Relaxed structures: Amm2 BaTiO3(010) on Ima2 Sr2In2O5(100)

3 cells of BaTiO3(010) on 2 of Sr2In2O5(100), with [001] along [001]; the film is strained by +2.4% and +1.7% in the plane and −0.4% along its normal. The learned potential PET-MAD placed the film on the substrate, for up to three pairs of terminations. DFT then relaxed up to 6 Å on each side of the interface, with the rest of the substrate held and the rest of the film rigid, and the same atoms of each slab alone.

The interface (21 Ba, 24 In, 123 O, 24 Sr and 21 Ti atoms), relaxed in r2SCAN+rVV10:
213
Lattice="5.8194 0 0 0 12.1175 0 0 0 57.6" pbc="T T F"
O 2.901 3.75 7.019
O 2.901 9.808 7.019
In 2.843 5.621 7.354
In 2.843 11.68 7.354
O 2.644 0.558 9.037
O 2.644 6.617 9.037
O 5.486 2.569 9.23
O 5.486 8.628 9.23
Sr 3.045 2.961 9.413
Sr 3.045 9.02 9.413
Sr 0.003 0.275 9.709
Sr 0.003 6.334 9.709
O 1.442 4.578 11.04
O 1.442 10.637 11.04
O 4.338 4.659 11.052
O 4.338 10.718 11.052
In 5.775 3.071 11.241
In 5.775 9.13 11.241
In 2.863 0.038 11.384
In 2.863 6.096 11.384
O 1.397 1.531 11.589
O 1.397 7.59 11.589
O 4.327 1.492 11.67
O 4.327 7.551 11.67
Sr 2.935 3.174 13.005
Sr 0.026 5.915 13.005
Sr 2.935 9.232 13.005
Sr 0.026 11.973 13.005
O 5.522 3.508 13.499
O 2.612 5.58 13.499
O 5.522 9.567 13.499
O 2.612 11.639 13.499
In 3.099 0.377 15.271
O 5.189 0.711 15.271
O 2.279 2.318 15.271
In 0.189 2.652 15.271
In 3.099 6.436 15.271
O 5.189 6.77 15.271
O 2.279 8.377 15.271
In 0.189 8.711 15.271
O 5.522 3.508 17.042
O 2.612 5.58 17.042
O 5.522 9.567 17.042
O 2.612 11.639 17.042
Sr 2.935 3.174 17.536
Sr 0.026 5.915 17.536
Sr 2.935 9.232 17.536
Sr 0.026 11.973 17.536
O 4.338 1.479 18.967
O 1.429 1.55 18.967
O 4.338 7.538 18.967
O 1.429 7.609 18.967
In 2.86 0 19.234
In 5.77 3.029 19.234
In 2.86 6.059 19.234
In 5.77 9.088 19.234
O 1.429 4.509 19.501
O 4.338 4.579 19.501
O 1.429 10.568 19.501
O 4.338 10.638 19.501
Sr 0.026 0.144 20.932
Sr 2.935 2.885 20.932
Sr 0.026 6.203 20.932
Sr 2.935 8.944 20.932
O 2.612 0.479 21.426
O 5.522 2.551 21.426
O 2.612 6.537 21.426
O 5.522 8.61 21.426
In 0.189 3.407 23.197
O 2.279 3.741 23.197
O 5.189 5.347 23.197
In 3.099 5.682 23.197
In 0.189 9.465 23.197
O 2.279 9.8 23.197
O 5.189 11.406 23.197
In 3.099 11.74 23.197
O 2.612 0.479 24.969
O 5.522 2.551 24.969
O 2.612 6.537 24.969
O 5.522 8.61 24.969
Sr 0.084 0.134 25.434
Sr 2.641 2.895 25.399
Sr 0.061 6.196 25.453
Sr 3.001 8.925 25.477
O 4.162 4.545 26.284
O 1.315 4.465 26.748
O 1.49 10.618 26.866
In 5.428 3.186 27.101
In 2.944 5.983 27.077
In 0.066 9.077 27.138
O 4.386 10.716 27.151
In 2.834 0.077 27.275
O 1.693 7.707 27.276
O 1.088 1.457 27.351
O 4.48 7.524 27.47
O 4.052 1.687 28.158
Sr 1.859 3.218 28.865
Sr 0.183 11.619 28.903
Sr 3.036 9.142 28.978
O 5.543 4.302 29.071
O 2.658 5.444 29.136
Sr 0.506 6.683 29.136
O 0.436 9.244 29.365
O 2.523 11.833 29.565
In 3.758 1.187 30.348
In 4.089 4.788 30.4
O 2.498 2.826 31.126
O 4.937 6.718 31.168
O 2.202 7.166 31.249
O 4.952 11.537 31.165
O 5.048 2.667 31.291
Ba 0.666 9.099 32.045
Ti 3.581 7.247 32.339
O 3.728 9.167 32.337
O 3.673 4.873 32.529
Ba 0.883 5.059 32.542
Ba 0.859 1.078 32.573
O 3.519 0.902 32.707
Ti 3.773 2.967 32.706
Ti 3.9 11.127 32.667
O 2.193 10.982 33.808
O 5.158 11.046 33.915
O 5.165 2.947 33.991
O 2.229 2.989 33.979
O 2.35 7.056 33.951
O 5.335 7.088 33.959
Ti 0.928 7.209 35.232
O 0.849 0.868 35.311
O 0.841 4.943 35.317
Ba 3.811 5.149 35.336
Ba 3.816 9.024 35.346
Ti 1.026 11.117 35.312
Ba 3.815 1.011 35.42
Ti 0.951 3.114 35.384
O 0.85 9.062 35.356
O 2.258 2.973 36.729
O 2.282 7.032 36.718
O 2.292 11.062 36.663
O 5.194 2.978 36.779
O 5.191 7.04 36.781
O 5.173 11.066 36.771
O 3.745 0.918 38.149
Ba 0.923 1.019 38.148
Ti 3.921 3.104 38.149
O 3.745 4.957 38.149
Ba 0.923 5.059 38.148
Ti 3.921 7.143 38.149
O 3.745 8.996 38.149
Ba 0.923 9.098 38.148
Ti 3.921 11.182 38.149
O 5.155 2.976 39.538
O 5.155 7.015 39.538
O 5.155 11.054 39.538
O 2.246 2.976 39.584
O 2.246 7.015 39.584
O 2.246 11.054 39.584
O 0.836 0.918 40.973
Ba 3.833 1.019 40.972
Ti 1.011 3.104 40.973
O 0.836 4.957 40.973
Ba 3.833 5.059 40.972
Ti 1.011 7.143 40.973
O 0.836 8.996 40.973
Ba 3.833 9.098 40.972
Ti 1.011 11.182 40.973
O 2.246 2.976 42.361
O 5.156 2.976 42.408
O 2.246 7.015 42.361
O 5.156 7.015 42.408
O 2.246 11.054 42.361
O 5.156 11.054 42.408
O 3.745 0.918 43.797
Ba 0.923 1.019 43.796
Ti 3.921 3.104 43.797
O 3.745 4.957 43.797
Ba 0.923 5.059 43.796
Ti 3.921 7.143 43.797
O 3.745 8.996 43.797
Ba 0.923 9.098 43.796
Ti 3.921 11.182 43.797
O 2.246 2.976 45.232
O 5.155 2.976 45.185
O 2.246 7.015 45.232
O 5.155 7.015 45.185
O 2.246 11.054 45.232
O 5.155 11.054 45.185
O 0.843 0.917 46.639
Ba 3.809 1.01 46.59
Ti 1.01 3.091 46.641
O 0.843 4.957 46.639
Ba 3.809 5.049 46.59
Ti 1.01 7.131 46.641
O 0.843 8.996 46.639
Ba 3.809 9.088 46.59
Ti 1.01 11.17 46.641
O 5.171 2.985 47.932
O 5.171 7.024 47.932
O 5.171 11.064 47.932
O 2.175 2.979 48.084
O 2.175 7.018 48.084
O 2.175 11.057 48.084
O 3.669 0.947 49.433
Ti 4.074 3.035 49.366
O 3.669 4.986 49.433
Ti 4.074 7.075 49.366
O 3.669 9.025 49.433
Ti 4.074 11.114 49.366
Ba 0.909 0.994 49.515
Ba 0.909 5.034 49.515
Ba 0.909 9.073 49.515
O 5.313 2.992 50.572
O 5.313 7.031 50.572
O 5.313 11.07 50.572

The strained slab of Amm2 BaTiO3(010) alone (21 Ba, 63 O and 21 Ti atoms), relaxed in r2SCAN+rVV10:
105
Lattice="5.8194 0 0 0 12.1175 0 0 0 33.6" pbc="T T F"
O 5.292 3.006 7.216
O 5.29 7.044 7.215
O 5.291 11.084 7.216
Ba 0.896 1.003 8.263
Ba 0.897 5.043 8.261
Ba 0.894 9.081 8.263
O 3.675 0.969 8.379
Ti 4.06 3.032 8.43
O 3.674 5.005 8.38
Ti 4.059 7.072 8.431
O 3.675 9.046 8.38
Ti 4.059 11.111 8.431
O 2.162 2.994 9.675
O 2.162 7.033 9.673
O 2.162 11.072 9.673
O 5.165 2.995 9.861
O 5.164 7.034 9.861
O 5.163 11.074 9.861
O 0.844 0.931 11.134
Ti 1.013 3.101 11.134
O 0.844 4.971 11.134
Ti 1.013 7.139 11.134
O 0.844 9.009 11.134
Ti 1.013 11.178 11.134
Ba 3.812 1.016 11.191
Ba 3.813 5.054 11.191
Ba 3.813 9.094 11.191
O 2.279 2.989 12.508
O 2.28 7.028 12.507
O 2.28 11.067 12.507
O 5.179 2.991 12.623
O 5.179 7.031 12.623
O 5.18 11.07 12.623
O 3.749 0.92 13.983
Ba 0.926 1.021 13.981
Ti 3.924 3.106 13.983
O 3.749 4.959 13.983
Ba 0.926 5.061 13.981
Ti 3.924 7.145 13.983
O 3.749 8.998 13.983
Ba 0.926 9.1 13.981
Ti 3.924 11.184 13.983
O 2.25 2.978 15.418
O 5.159 2.978 15.371
O 2.25 7.017 15.418
O 5.159 7.017 15.371
O 2.25 11.056 15.418
O 5.159 11.056 15.371
O 0.839 0.92 16.807
Ba 3.836 1.021 16.805
Ti 1.014 3.106 16.807
O 0.839 4.959 16.807
Ba 3.836 5.061 16.805
Ti 1.014 7.145 16.807
O 0.839 8.998 16.807
Ba 3.836 9.1 16.805
Ti 1.014 11.184 16.807
O 2.249 2.978 18.195
O 5.159 2.978 18.241
O 2.249 7.017 18.195
O 5.159 7.017 18.241
O 2.249 11.056 18.195
O 5.159 11.056 18.241
O 3.749 0.92 19.631
Ba 0.926 1.021 19.629
Ti 3.924 3.106 19.63
O 3.749 4.959 19.631
Ba 0.926 5.061 19.629
Ti 3.924 7.145 19.63
O 3.749 8.998 19.631
Ba 0.926 9.1 19.629
Ti 3.924 11.184 19.63
O 5.159 2.978 21.019
O 5.159 7.017 21.019
O 5.159 11.056 21.019
O 2.25 2.978 21.065
O 2.25 7.017 21.065
O 2.25 11.056 21.065
Ba 3.813 1.012 22.424
Ba 3.813 5.051 22.424
Ba 3.813 9.09 22.424
O 0.847 0.92 22.472
Ti 1.013 3.094 22.475
O 0.847 4.959 22.472
Ti 1.013 7.133 22.475
O 0.847 8.998 22.472
Ti 1.013 11.172 22.475
O 5.174 2.987 23.766
O 5.174 7.027 23.766
O 5.174 11.066 23.766
O 2.178 2.981 23.918
O 2.178 7.02 23.918
O 2.178 11.059 23.918
Ti 4.078 3.038 25.2
Ti 4.078 7.077 25.2
Ti 4.078 11.116 25.2
O 3.672 0.949 25.267
Ba 0.912 0.997 25.348
Ba 0.912 5.036 25.348
O 3.672 4.988 25.267
O 3.672 9.027 25.267
Ba 0.912 9.075 25.348
O 5.316 2.994 26.405
O 5.316 7.033 26.405
O 5.316 11.072 26.405
